Relaxed surfaces of Cr3B7O13Br (F-43c)

Miller indices refer to the conventional cell with roughly a = 12.1 Å. A slab's termination, or an adsorbate's site, needn't be the most stable one. Unless it was free, the lattice is the bulk crystal's, which may come from another functional.

A (110) slab (28 B, 4 Br, 12 Cr and 52 O atoms), relaxed in r2SCAN+U with the first 42 atoms held:
96
Lattice="8.5853 0 0 0 12.1414 0 0 0 22.5905" pbc="T T F"
O 2.369 0.232 8.402
O 6.216 6.302 8.402
O 0.991 2.182 8.455
O 7.595 8.252 8.455
O 0 0 9.118
Cr 4.293 0 9.118
B 1.372 0.97 9.118
B 7.213 0.97 9.118
B 0 3.035 9.118
Br 4.293 3.035 9.118
O 0 6.071 9.118
Cr 4.293 6.071 9.118
B 1.372 7.041 9.118
B 7.213 7.041 9.118
B 0 9.106 9.118
Br 4.293 9.106 9.118
O 6.216 0.232 9.834
O 7.595 2.182 9.781
O 2.369 6.302 9.834
O 0.991 8.252 9.781
O 0.663 3.889 10.108
O 7.922 9.96 10.108
O 1.707 1.169 10.497
B 0 5.1 10.49
O 6.879 7.24 10.497
B 0 11.171 10.49
O 7.206 4.901 10.824
O 1.379 10.972 10.824
O 5.009 5.839 11.041
O 3.577 11.91 11.041
B 2.146 0 11.264
B 6.439 0 11.264
Cr 2.146 3.035 11.264
Cr 6.439 3.035 11.264
B 2.146 6.071 11.264
B 6.439 6.071 11.264
Cr 2.146 9.106 11.264
Cr 6.439 9.106 11.264
O 0.716 5.839 11.487
O 7.869 11.91 11.487
O 2.914 4.901 11.704
O 5.671 10.972 11.704
O 4.867 9.786 5.944
O 3.725 3.71 5.952
O 2.586 1.18 6.179
O 6 7.253 6.18
B 4.291 4.784 6.423
B 4.298 10.855 6.421
O 5.666 4.883 6.532
O 2.923 10.951 6.535
O 7.861 5.817 6.702
O 0.726 11.886 6.701
Cr 2.139 2.889 6.828
Cr 6.448 8.962 6.827
B 2.122 0.106 6.86
B 6.464 6.178 6.86
O 3.57 5.858 7.085
O 5.016 11.931 7.082
Cr 6.21 3.11 7.19
Cr 2.375 9.179 7.191
O 1.383 4.889 7.301
B 2.215 5.953 7.275
O 7.203 10.961 7.299
B 6.371 12.026 7.273
B 8.518 5.078 7.613
B 0.067 11.148 7.611
O 6.814 1.138 7.723
O 1.772 7.207 7.723
O 7.927 3.852 8.077
O 0.658 9.922 8.077
O 6.054 1.204 12.039
O 2.531 7.274 12.039
B 4.267 5.146 12.129
B 4.318 11.217 12.129
O 4.942 3.867 12.459
O 3.643 9.938 12.46
O 1.961 0.298 12.703
O 6.625 6.369 12.702
O 3.308 2.209 12.959
O 5.277 8.28 12.957
B 3.181 0.816 13.106
B 5.404 6.887 13.106
B 4.547 2.806 13.232
B 4.039 8.877 13.232
O 4.379 6.042 13.316
O 4.207 12.113 13.316
Cr 0.026 0.397 13.365
Br 0.127 3.026 13.407
Cr 8.559 6.467 13.369
Br 8.46 9.094 13.406
B 6.08 1.127 13.512
B 2.505 7.199 13.513
O 6.892 0.322 14.146
O 5.394 2.205 14.078
O 1.693 6.393 14.148
O 3.192 8.275 14.078

A (110) slab with H2O added as an adsorbate (28 B, 4 Br, 12 Cr, 2 H and 53 O atoms), relaxed in r2SCAN+U with the first 28 atoms held:
99
Lattice="8.5853 0 0 0 12.1414 0 0 0 22.5905" pbc="T T F"
O 4.867 9.786 5.944
O 3.725 3.71 5.951
O 2.586 1.18 6.178
O 6 7.253 6.179
B 4.291 4.784 6.422
B 4.298 10.855 6.42
O 5.666 4.883 6.531
O 2.923 10.951 6.534
O 7.861 5.817 6.701
O 0.726 11.886 6.7
Cr 2.139 2.889 6.827
Cr 6.448 8.962 6.826
B 2.122 0.106 6.859
B 6.464 6.178 6.859
O 3.57 5.858 7.084
O 5.016 11.931 7.081
Cr 6.21 3.11 7.189
Cr 2.375 9.179 7.19
O 1.383 4.889 7.3
B 2.215 5.953 7.274
O 7.203 10.961 7.299
B 6.371 12.026 7.273
B 8.518 5.078 7.612
B 0.067 11.148 7.61
O 6.814 1.138 7.723
O 1.772 7.207 7.723
O 7.927 3.852 8.076
O 0.658 9.922 8.076
O 2.376 0.233 8.433
O 1.012 2.181 8.434
O 6.187 6.311 8.426
O 7.565 8.26 8.421
Cr 4.257 0.193 9.083
B 7.27 0.929 9.137
B 1.517 1.074 9.115
B 0.025 3.029 9.091
O 0.13 6.021 9.133
Cr 4.306 6.178 9.13
B 7.009 7.185 9.094
Br 4.252 9.12 9.139
B 8.559 9.101 9.091
O 8.48 12.116 9.131
Br 4.331 3.041 9.182
B 1.31 6.989 9.153
O 6.157 0.278 9.815
O 7.609 2.181 9.751
O 0.962 8.25 9.753
O 2.406 6.358 9.879
O 0.683 3.875 10.091
O 7.91 9.947 10.096
B 0.044 5.144 10.398
B 8.518 11.23 10.416
O 1.74 1.223 10.511
O 6.863 7.284 10.481
O 7.242 4.91 10.771
O 1.323 11.027 10.824
O 5.036 5.807 10.99
O 3.552 11.861 10.985
B 2.111 0.006 11.238
B 6.389 0.028 11.247
B 6.46 6.05 11.186
Cr 6.566 3.029 11.326
B 2.153 6.129 11.324
Cr 2.043 9.144 11.282
Cr 2.034 3.134 11.409
O 7.796 11.918 11.437
O 0.724 5.823 11.485
Cr 6.66 9.122 11.493
O 5.638 10.946 11.66
O 2.921 4.971 11.781
B 4.267 10.941 11.766
O 5.951 1.169 12.036
B 4.302 5.194 12.132
O 2.488 7.349 12.067
O 3.616 9.923 12.391
O 4.988 3.924 12.458
O 6.674 6.368 12.634
O 1.979 0.313 12.713
O 3.27 2.333 12.918
O 5.376 8.302 12.921
B 5.454 6.946 13.045
B 3.154 0.94 13.133
B 4.549 2.892 13.226
O 4.43 6.1 13.282
Cr 0.021 6.357 13.307
Cr 8.536 0.174 13.437
O 4.233 0.249 13.515
B 5.566 0.932 13.486
Br 0.026 2.775 13.454
B 2.531 7.339 13.535
B 4.259 9.121 13.57
Br 8.557 9.588 13.581
O 6.585 0.104 14.12
O 5.383 2.246 14.05
O 3.247 8.328 14.133
O 1.67 6.532 14.159
H 6.209 11.353 14.306
O 4.939 9.965 14.495
H 4.317 10.311 15.14

A (110) slab with H2O added as an adsorbate (28 B, 4 Br, 12 Cr, 2 H and 53 O atoms), relaxed in r2SCAN+U with the first 28 atoms held:
99
Lattice="8.5853 0 0 0 12.1414 0 0 0 22.5905" pbc="T T F"
O 4.867 9.786 5.944
O 3.725 3.71 5.951
O 2.586 1.18 6.178
O 6 7.253 6.179
B 4.291 4.784 6.422
B 4.298 10.855 6.42
O 5.666 4.883 6.531
O 2.923 10.951 6.534
O 7.861 5.817 6.701
O 0.726 11.886 6.7
Cr 2.139 2.889 6.827
Cr 6.448 8.962 6.826
B 2.122 0.106 6.859
B 6.464 6.178 6.859
O 3.57 5.858 7.084
O 5.016 11.931 7.081
Cr 6.21 3.11 7.189
Cr 2.375 9.179 7.19
O 1.383 4.889 7.3
B 2.215 5.953 7.274
O 7.203 10.961 7.299
B 6.371 12.026 7.273
B 8.518 5.078 7.612
B 0.067 11.148 7.61
O 6.814 1.138 7.723
O 1.772 7.207 7.723
O 7.927 3.852 8.076
O 0.658 9.922 8.076
O 2.408 0.247 8.429
O 1.03 2.194 8.417
O 6.177 6.313 8.423
O 7.552 8.263 8.417
Cr 4.287 0.093 9.133
B 1.625 1.151 9.094
B 0.031 3.032 9.089
O 0.144 6.014 9.111
Cr 4.301 6.131 9.13
B 1.31 6.983 9.144
B 6.965 7.209 9.092
B 8.55 9.099 9.087
O 8.433 12.083 9.132
B 7.276 0.918 9.154
Br 4.346 3.043 9.181
Br 4.245 9.135 9.183
O 7.632 2.178 9.749
O 0.952 8.245 9.743
O 6.172 0.298 9.895
O 2.42 6.369 9.874
O 0.682 3.874 10.095
O 7.898 9.941 10.096
B 0.056 5.166 10.383
B 8.529 11.224 10.386
O 1.758 1.245 10.48
O 6.812 7.31 10.476
O 7.239 4.949 10.74
O 1.341 11.012 10.753
O 5.024 5.772 11.005
O 3.551 11.861 11.006
B 2.129 0 11.176
B 6.447 6.061 11.179
Cr 2.024 9.138 11.248
B 6.442 0.045 11.327
Cr 6.614 3.09 11.309
B 2.132 6.112 11.308
O 0.725 5.852 11.442
Cr 6.546 9.18 11.42
Cr 1.959 3.117 11.485
O 7.859 11.892 11.483
O 2.904 4.951 11.778
O 5.662 11.031 11.795
O 6.13 1.262 12.106
B 4.281 5.136 12.133
O 2.473 7.326 12.087
B 4.277 11.223 12.135
O 3.612 9.927 12.449
O 4.935 3.844 12.466
O 1.9 0.321 12.628
O 6.652 6.385 12.633
O 5.288 8.297 12.949
O 3.243 2.233 13.006
B 3.104 0.829 13.092
B 5.441 6.894 13.067
B 4.52 2.799 13.241
B 4.029 8.871 13.215
O 4.425 6.055 13.297
O 4.123 12.127 13.303
Cr 8.546 6.221 13.431
Cr 0.019 12.105 13.375
Br 8.541 3.45 13.487
B 2.464 7.236 13.547
Br 8.465 9.033 13.472
B 6.132 1.185 13.56
O 5.351 2.195 14.115
O 3.209 8.281 14.104
O 6.906 0.35 14.213
O 1.69 6.406 14.2
O 0.676 12.124 15.36
H 0.885 11.24 15.685
H 8.406 0.228 15.751

A (110) slab with H2O added as an adsorbate (28 B, 4 Br, 12 Cr, 2 H and 53 O atoms), relaxed in r2SCAN+U with the first 28 atoms held:
99
Lattice="8.5853 0 0 0 12.1414 0 0 0 22.5905" pbc="T T F"
O 6.892 0.322 5.945
O 1.693 6.393 5.944
O 5.394 2.205 6.013
O 3.192 8.275 6.013
B 6.08 1.127 6.579
B 2.505 7.199 6.579
Cr 0.026 0.397 6.726
Br 0.127 3.026 6.685
Cr 8.559 6.467 6.723
Br 8.46 9.094 6.685
O 4.379 6.042 6.775
O 4.207 12.113 6.775
B 4.547 2.806 6.859
B 4.039 8.877 6.859
B 3.181 0.816 6.985
B 5.404 6.887 6.986
O 3.308 2.209 7.132
O 5.277 8.28 7.134
O 1.961 0.298 7.388
O 6.625 6.369 7.389
O 4.942 3.867 7.632
O 3.643 9.938 7.631
B 4.267 5.146 7.963
B 4.318 11.217 7.962
O 6.054 1.204 8.052
O 2.531 7.274 8.052
O 2.914 4.901 8.387
O 5.671 10.972 8.387
O 0.731 5.787 8.579
O 7.856 11.844 8.576
Cr 2.032 3.078 8.732
Cr 6.575 3.063 8.778
B 2.134 6.073 8.804
Cr 2.021 9.128 8.796
Cr 6.54 9.142 8.766
B 6.455 12.134 8.793
B 6.442 6.066 8.87
B 2.139 12.134 8.861
O 5.021 5.79 9.068
O 3.562 11.864 9.062
O 7.23 4.919 9.275
O 1.356 10.986 9.274
O 1.741 1.194 9.576
O 6.837 7.259 9.6
B 0.025 5.163 9.658
B 8.565 11.224 9.661
O 0.678 3.921 10.068
O 7.905 10 10.106
O 6.221 0.256 10.237
O 2.375 6.338 10.241
O 7.582 2.245 10.375
O 1.012 8.335 10.398
O 8.569 0.102 10.835
O 0.025 6.173 10.843
Cr 4.236 0.09 10.947
B 7.315 0.931 10.903
B 1.306 7.015 10.941
Br 4.305 9.086 10.94
B 1.352 0.931 10.963
B 0.062 3.024 11.04
Br 4.284 2.976 10.991
Cr 4.339 6.143 10.97
B 7.258 6.987 10.983
B 8.538 9.101 11.074
O 2.325 0.136 11.638
O 1.033 2.147 11.654
O 6.289 6.188 11.678
O 7.577 8.207 11.679
O 7.972 3.773 12.141
O 0.61 9.867 12.198
O 6.878 1.071 12.355
O 1.699 7.194 12.361
Cr 6.168 3.008 12.75
O 1.4 4.823 12.765
B 8.584 4.845 12.761
Cr 2.421 9.102 12.8
B 0.064 10.963 12.848
B 6.402 12 12.825
O 3.572 5.862 12.921
B 2.151 6.027 13.048
O 7.22 10.913 12.975
O 5.043 11.882 12.961
B 2.184 0.059 13.191
Cr 2.211 2.892 13.234
B 6.44 6.064 13.21
Cr 6.404 8.883 13.272
O 5.613 4.772 13.507
O 7.887 5.706 13.513
O 2.953 10.902 13.503
O 0.765 11.878 13.484
B 4.327 10.818 13.641
B 4.223 4.835 13.674
O 2.691 1.153 13.817
O 5.994 7.143 13.895
O 4.889 9.77 14.176
O 3.513 3.965 14.364
H 0.822 6.256 14.636
O 1.81 6.315 14.603
H 2.188 5.55 15.089

A (110) slab with H2O added as an adsorbate (28 B, 4 Br, 12 Cr, 2 H and 53 O atoms), relaxed in r2SCAN+U with the first 28 atoms held:
99
Lattice="8.5853 0 0 0 12.1414 0 0 0 22.5905" pbc="T T F"
O 6.892 0.322 5.945
O 1.693 6.393 5.944
O 5.394 2.205 6.013
O 3.192 8.275 6.013
B 6.08 1.127 6.579
B 2.505 7.199 6.579
Cr 0.026 0.397 6.726
Br 0.127 3.026 6.685
Cr 8.559 6.467 6.723
Br 8.46 9.094 6.685
O 4.379 6.042 6.775
O 4.207 12.113 6.775
B 4.547 2.806 6.859
B 4.039 8.877 6.859
B 3.181 0.816 6.985
B 5.404 6.887 6.986
O 3.308 2.209 7.132
O 5.277 8.28 7.134
O 1.961 0.298 7.388
O 6.625 6.369 7.389
O 4.942 3.867 7.632
O 3.643 9.938 7.631
B 4.267 5.146 7.963
B 4.318 11.217 7.962
O 6.054 1.204 8.052
O 2.531 7.274 8.052
O 2.914 4.901 8.387
O 5.671 10.972 8.387
O 0.735 5.779 8.587
O 7.857 11.839 8.578
Cr 2.039 3.074 8.751
Cr 6.575 3.061 8.784
B 2.136 6.072 8.799
Cr 2.019 9.131 8.8
Cr 6.516 9.144 8.802
B 6.455 12.132 8.794
B 6.453 6.065 8.863
B 2.139 12.137 8.867
O 5.03 5.788 9.064
O 3.561 11.87 9.06
O 7.237 4.916 9.278
O 1.36 10.993 9.288
O 1.749 1.191 9.605
O 6.866 7.256 9.586
B 0.029 5.163 9.667
B 8.564 11.223 9.668
O 0.675 3.923 10.101
O 7.918 10.006 10.132
O 6.214 0.25 10.232
O 2.378 6.338 10.243
O 7.544 2.267 10.427
O 1.019 8.339 10.424
Br 4.301 9.05 10.708
O 8.561 0.119 10.835
B 7.285 0.925 10.925
O 0.039 6.175 10.857
Cr 4.365 6.207 10.945
B 1.306 7.03 10.935
B 1.315 0.925 10.981
Br 4.251 2.969 10.983
B 7.263 6.992 10.975
Cr 4.223 12.092 10.96
B 0.038 3.039 11.072
B 8.544 9.103 11.11
O 6.28 6.187 11.641
O 2.287 0.16 11.718
O 1.002 2.149 11.676
O 7.564 8.205 11.682
O 7.988 3.791 12.2
O 0.61 9.844 12.243
O 6.834 1.024 12.363
O 1.771 7.158 12.376
Cr 6.169 2.969 12.744
B 8.534 4.895 12.835
B 2.219 5.945 12.822
B 6.309 11.941 12.796
O 1.381 4.858 12.948
Cr 2.56 9.164 12.939
B 8.564 10.908 12.866
O 4.966 11.783 12.861
O 3.574 5.777 12.951
O 7.142 10.85 12.962
Cr 6.184 8.835 13.15
Cr 2.186 2.935 13.174
B 6.409 6.065 13.188
B 2.046 12.099 13.198
O 5.643 4.742 13.475
O 7.827 5.78 13.499
O 0.634 11.899 13.463
B 4.271 4.714 13.631
O 2.789 10.963 13.63
O 5.863 7.111 13.844
O 4.443 9.48 13.839
O 2.518 1.143 13.927
B 4.218 10.859 13.972
O 3.658 3.696 14.193
H 3.216 0.945 14.571
O 4.597 11.571 15.153
H 4.476 11.027 15.934

A (110) slab with H2O added as an adsorbate (28 B, 4 Br, 12 Cr, 2 H and 53 O atoms), relaxed in r2SCAN+U with the first 28 atoms held:
99
Lattice="8.5853 0 0 0 12.1414 0 0 0 22.5905" pbc="T T F"
O 6.892 0.322 5.945
O 1.693 6.393 5.944
O 5.394 2.205 6.013
O 3.192 8.275 6.013
B 6.08 1.127 6.579
B 2.505 7.199 6.579
Cr 0.026 0.397 6.726
Br 0.127 3.026 6.685
Cr 8.559 6.467 6.723
Br 8.46 9.094 6.685
O 4.379 6.042 6.775
O 4.207 12.113 6.775
B 4.547 2.806 6.859
B 4.039 8.877 6.859
B 3.181 0.816 6.985
B 5.404 6.887 6.986
O 3.308 2.209 7.132
O 5.277 8.28 7.134
O 1.961 0.298 7.388
O 6.625 6.369 7.389
O 4.942 3.867 7.632
O 3.643 9.938 7.631
B 4.267 5.146 7.963
B 4.318 11.217 7.962
O 6.054 1.204 8.052
O 2.531 7.274 8.052
O 2.914 4.901 8.387
O 5.671 10.972 8.387
O 0.729 5.768 8.578
O 7.858 11.849 8.578
Cr 2.046 3.074 8.766
Cr 6.567 3.06 8.79
B 2.128 6.066 8.794
Cr 2.037 9.129 8.81
Cr 6.516 9.146 8.778
B 6.457 12.137 8.795
B 6.447 6.064 8.859
B 2.141 12.135 8.865
O 5.024 5.795 9.06
O 3.563 11.864 9.061
O 7.228 4.914 9.275
O 1.359 10.987 9.273
O 1.748 1.19 9.596
O 6.849 7.265 9.579
B 0.019 5.155 9.666
B 8.568 11.224 9.657
O 0.684 3.933 10.122
O 7.911 9.999 10.098
O 6.229 0.265 10.241
O 2.358 6.329 10.24
O 7.586 2.264 10.4
O 1.007 8.317 10.395
O 8.573 0.102 10.841
O 0.007 6.171 10.836
Cr 4.239 0.072 10.944
B 7.321 0.944 10.909
Br 4.299 2.979 10.917
Cr 4.331 6.211 10.929
B 1.27 7.003 10.919
Br 4.302 9.076 10.946
B 1.353 0.914 10.984
B 7.243 7.002 10.962
B 0.059 3.03 11.085
B 8.544 9.103 11.062
O 6.249 6.213 11.629
O 2.331 0.107 11.653
O 1.02 2.13 11.686
O 7.566 8.216 11.669
O 7.961 3.779 12.213
O 0.637 9.853 12.165
O 6.896 1.085 12.365
O 1.67 7.097 12.374
Cr 6.142 3.003 12.792
B 2.15 5.889 12.837
B 0.091 10.942 12.823
B 6.422 12.008 12.805
B 8.491 4.876 12.879
O 3.514 5.737 12.907
O 7.246 10.919 12.931
O 5.06 11.886 12.917
O 1.326 4.815 13.038
Cr 2.299 8.973 13.053
B 6.364 6.098 13.152
Cr 6.426 8.957 13.249
B 2.22 12.124 13.207
Cr 2.171 2.785 13.303
O 5.613 4.81 13.468
O 7.775 5.81 13.48
O 3.023 10.826 13.541
O 0.805 11.811 13.506
B 4.238 4.7 13.605
B 4.397 10.859 13.694
O 2.727 1.068 13.841
O 5.817 7.205 13.784
H 4.275 7.525 14.11
O 3.704 3.662 14.179
O 3.458 8.042 14.43
O 5.115 9.988 14.371
H 3.951 8.798 14.836

A (110) slab (28 B, 4 Br, 12 Cr and 52 O atoms), relaxed in r2SCAN+U with the first 28 atoms held:
96
Lattice="8.5853 0 0 0 12.1414 0 0 0 22.5905" pbc="T T F"
O 6.892 0.322 5.945
O 1.693 6.393 5.944
O 5.394 2.205 6.013
O 3.192 8.275 6.013
B 6.08 1.127 6.579
B 2.505 7.199 6.579
Cr 0.026 0.397 6.726
Br 0.127 3.026 6.685
Cr 8.559 6.467 6.723
Br 8.46 9.094 6.685
O 4.379 6.042 6.775
O 4.207 12.113 6.775
B 4.547 2.806 6.859
B 4.039 8.877 6.859
B 3.181 0.816 6.985
B 5.404 6.887 6.986
O 3.308 2.209 7.132
O 5.277 8.28 7.134
O 1.961 0.298 7.388
O 6.625 6.369 7.389
O 4.942 3.867 7.632
O 3.643 9.938 7.631
B 4.267 5.146 7.963
B 4.318 11.217 7.962
O 6.054 1.204 8.052
O 2.531 7.274 8.052
O 2.914 4.901 8.387
O 5.671 10.972 8.387
O 0.733 5.773 8.578
O 7.853 11.843 8.578
Cr 2.041 3.076 8.759
Cr 6.564 3.061 8.798
B 2.132 6.067 8.796
Cr 2.019 9.132 8.796
Cr 6.541 9.147 8.764
B 6.453 12.137 8.796
B 6.449 6.066 8.862
B 2.137 12.136 8.863
O 5.025 5.794 9.063
O 3.56 11.865 9.063
O 7.232 4.918 9.275
O 1.353 10.988 9.275
O 1.733 1.194 9.58
O 6.852 7.265 9.581
B 0.024 5.156 9.664
B 8.562 11.227 9.665
O 0.678 3.928 10.109
O 7.908 9.999 10.11
O 6.216 0.263 10.24
O 2.37 6.334 10.24
O 7.568 2.263 10.414
O 1.018 8.334 10.414
O 8.559 0.106 10.836
O 0.026 6.176 10.836
Cr 4.227 0.11 10.95
B 7.304 0.937 10.919
Br 4.301 2.987 10.921
Cr 4.359 6.176 10.95
B 1.282 7.008 10.919
Br 4.287 9.065 10.92
B 1.337 0.924 10.968
B 7.249 6.994 10.969
B 0.053 3.03 11.083
B 8.532 9.1 11.083
O 2.311 0.123 11.633
O 6.274 6.193 11.633
O 1.018 2.135 11.673
O 7.568 8.205 11.674
O 7.98 3.776 12.21
O 0.606 9.846 12.211
O 6.865 1.058 12.371
O 1.722 7.129 12.371
Cr 6.156 2.996 12.81
B 2.196 5.912 12.83
Cr 2.43 9.066 12.812
B 6.39 11.983 12.831
B 8.533 4.87 12.861
B 0.053 10.94 12.862
O 1.375 4.827 12.981
O 3.556 5.788 12.953
O 7.211 10.898 12.981
O 5.031 11.861 12.956
B 2.174 0.016 13.185
B 6.412 6.087 13.186
Cr 2.188 2.813 13.277
Cr 6.398 8.885 13.277
O 5.647 4.792 13.482
O 7.83 5.788 13.487
O 2.94 10.862 13.48
O 0.756 11.858 13.486
B 4.271 4.726 13.634
B 4.315 10.798 13.634
O 2.7 1.089 13.824
O 5.886 7.16 13.824
O 3.711 3.683 14.177
O 4.875 9.754 14.177

A (110) slab with NH3 added as an adsorbate (28 B, 4 Br, 12 Cr, 3 H, 1 N and 52 O atoms), relaxed in r2SCAN+U with the first 28 atoms held:
100
Lattice="8.5853 0 0 0 12.1414 0 0 0 22.5905" pbc="T T F"
O 6.892 0.322 5.945
O 1.693 6.393 5.944
O 5.394 2.205 6.013
O 3.192 8.275 6.013
B 6.08 1.127 6.579
B 2.505 7.199 6.579
Cr 0.026 0.397 6.726
Br 0.127 3.026 6.685
Cr 8.559 6.467 6.723
Br 8.46 9.094 6.685
O 4.379 6.042 6.775
O 4.207 12.113 6.775
B 4.547 2.806 6.859
B 4.039 8.877 6.859
B 3.181 0.816 6.985
B 5.404 6.887 6.986
O 3.308 2.209 7.132
O 5.277 8.28 7.134
O 1.961 0.298 7.388
O 6.625 6.369 7.389
O 4.942 3.867 7.632
O 3.643 9.938 7.631
B 4.267 5.146 7.963
B 4.318 11.217 7.962
O 6.054 1.204 8.052
O 2.531 7.274 8.052
O 2.914 4.901 8.387
O 5.671 10.972 8.387
O 0.731 5.786 8.58
O 7.855 11.842 8.575
Cr 2.032 3.079 8.738
Cr 6.575 3.065 8.782
B 2.133 6.072 8.805
Cr 2.013 9.126 8.791
Cr 6.544 9.141 8.759
B 6.454 12.135 8.793
B 6.444 6.066 8.869
B 2.139 12.134 8.86
O 5.022 5.791 9.066
O 3.562 11.863 9.062
O 7.231 4.92 9.278
O 1.356 10.985 9.273
O 1.739 1.193 9.575
O 6.843 7.261 9.595
B 0.027 5.166 9.664
B 8.564 11.224 9.66
O 0.68 3.925 10.078
O 7.906 9.997 10.105
O 6.221 0.258 10.237
O 2.375 6.336 10.241
O 7.579 2.252 10.386
O 1.02 8.338 10.414
O 8.567 0.103 10.833
O 0.027 6.176 10.845
Cr 4.235 0.102 10.946
B 7.314 0.933 10.905
Br 4.336 9.09 10.938
B 1.347 0.931 10.962
Br 4.286 2.964 10.98
Cr 4.333 6.121 10.966
B 1.311 7.007 10.954
B 7.255 6.987 10.98
B 0.062 3.031 11.054
B 8.531 9.099 11.077
O 2.32 0.132 11.634
O 1.03 2.144 11.656
O 6.28 6.192 11.665
O 7.569 8.207 11.679
O 7.978 3.777 12.159
O 0.594 9.866 12.206
O 6.878 1.065 12.357
O 1.717 7.194 12.368
Cr 6.177 3.004 12.747
Cr 2.425 9.123 12.697
O 1.385 4.831 12.84
B 8.573 4.858 12.797
B 6.397 11.998 12.829
O 3.581 5.816 12.894
B 0.055 10.964 12.858
O 7.214 10.913 12.988
O 5.039 11.879 12.962
B 2.161 6.037 13.111
B 2.184 0.054 13.186
Cr 2.204 2.884 13.236
B 6.431 6.065 13.198
Cr 6.396 8.88 13.275
O 5.631 4.764 13.491
O 7.858 5.736 13.503
O 2.951 10.891 13.486
O 0.764 11.877 13.488
B 4.242 4.795 13.637
B 4.325 10.815 13.643
O 2.694 1.144 13.814
O 5.949 7.141 13.879
O 4.894 9.78 14.2
O 3.569 3.892 14.32
N 1.922 6.315 14.686
H 0.911 6.41 14.824
H 2.414 7.115 15.076
H 2.259 5.472 15.164

A (110) slab with NH3 added as an adsorbate (28 B, 4 Br, 12 Cr, 3 H, 1 N and 52 O atoms), relaxed in r2SCAN+U with the first 28 atoms held:
100
Lattice="8.5853 0 0 0 12.1414 0 0 0 22.5905" pbc="T T F"
O 4.867 9.786 5.944
O 3.725 3.71 5.951
O 2.586 1.18 6.178
O 6 7.253 6.179
B 4.291 4.784 6.422
B 4.298 10.855 6.42
O 5.666 4.883 6.531
O 2.923 10.951 6.534
O 7.861 5.817 6.701
O 0.726 11.886 6.7
Cr 2.139 2.889 6.827
Cr 6.448 8.962 6.826
B 2.122 0.106 6.859
B 6.464 6.178 6.859
O 3.57 5.858 7.084
O 5.016 11.931 7.081
Cr 6.21 3.11 7.189
Cr 2.375 9.179 7.19
O 1.383 4.889 7.3
B 2.215 5.953 7.274
O 7.203 10.961 7.299
B 6.371 12.026 7.273
B 8.518 5.078 7.612
B 0.067 11.148 7.61
O 6.814 1.138 7.723
O 1.772 7.207 7.723
O 7.927 3.852 8.076
O 0.658 9.922 8.076
O 2.407 0.245 8.428
O 1.027 2.192 8.414
O 6.178 6.313 8.423
O 7.551 8.264 8.418
Cr 4.287 0.09 9.132
B 1.619 1.146 9.091
B 0.031 3.031 9.087
O 0.145 6.014 9.111
Cr 4.301 6.136 9.128
B 1.31 6.985 9.144
B 6.965 7.21 9.092
B 8.549 9.1 9.088
O 8.435 12.085 9.136
B 7.276 0.917 9.154
Br 4.345 3.042 9.182
Br 4.245 9.135 9.182
O 7.631 2.178 9.749
O 0.951 8.246 9.743
O 6.174 0.295 9.894
O 2.42 6.371 9.874
O 0.683 3.873 10.092
O 7.897 9.943 10.096
B 0.058 5.165 10.382
B 8.526 11.225 10.395
O 1.757 1.245 10.477
O 6.814 7.309 10.476
O 7.24 4.948 10.739
O 1.34 11.012 10.756
O 5.025 5.774 11.003
O 3.549 11.86 11.005
B 2.126 -0.001 11.173
B 6.449 6.061 11.178
B 6.445 0.043 11.329
Cr 6.605 3.088 11.296
B 2.133 6.111 11.308
Cr 2.013 9.137 11.259
O 0.727 5.848 11.442
Cr 6.551 9.18 11.424
Cr 1.966 3.118 11.471
O 7.86 11.891 11.493
O 2.907 4.95 11.775
O 5.66 11.03 11.793
O 6.126 1.265 12.1
B 4.284 5.139 12.13
O 2.473 7.325 12.09
B 4.277 11.219 12.133
O 4.942 3.845 12.46
O 3.613 9.926 12.452
O 1.899 0.33 12.623
O 6.653 6.382 12.633
O 5.29 8.295 12.95
O 3.246 2.238 12.995
B 3.107 0.834 13.072
B 5.443 6.892 13.066
B 4.525 2.802 13.233
B 4.031 8.869 13.215
O 4.427 6.053 13.296
O 4.12 12.13 13.3
Cr 0.027 0.008 13.412
Cr 8.548 6.231 13.433
Br 8.551 3.457 13.508
B 2.466 7.234 13.549
Br 8.462 9.004 13.458
B 6.123 1.176 13.555
O 5.348 2.196 14.112
O 3.212 8.278 14.106
O 6.874 0.324 14.204
O 1.696 6.402 14.203
N 0.721 0.076 15.418
H 1.337 0.83 15.704
H 1.12 11.342 15.746
H 8.414 0.219 15.887
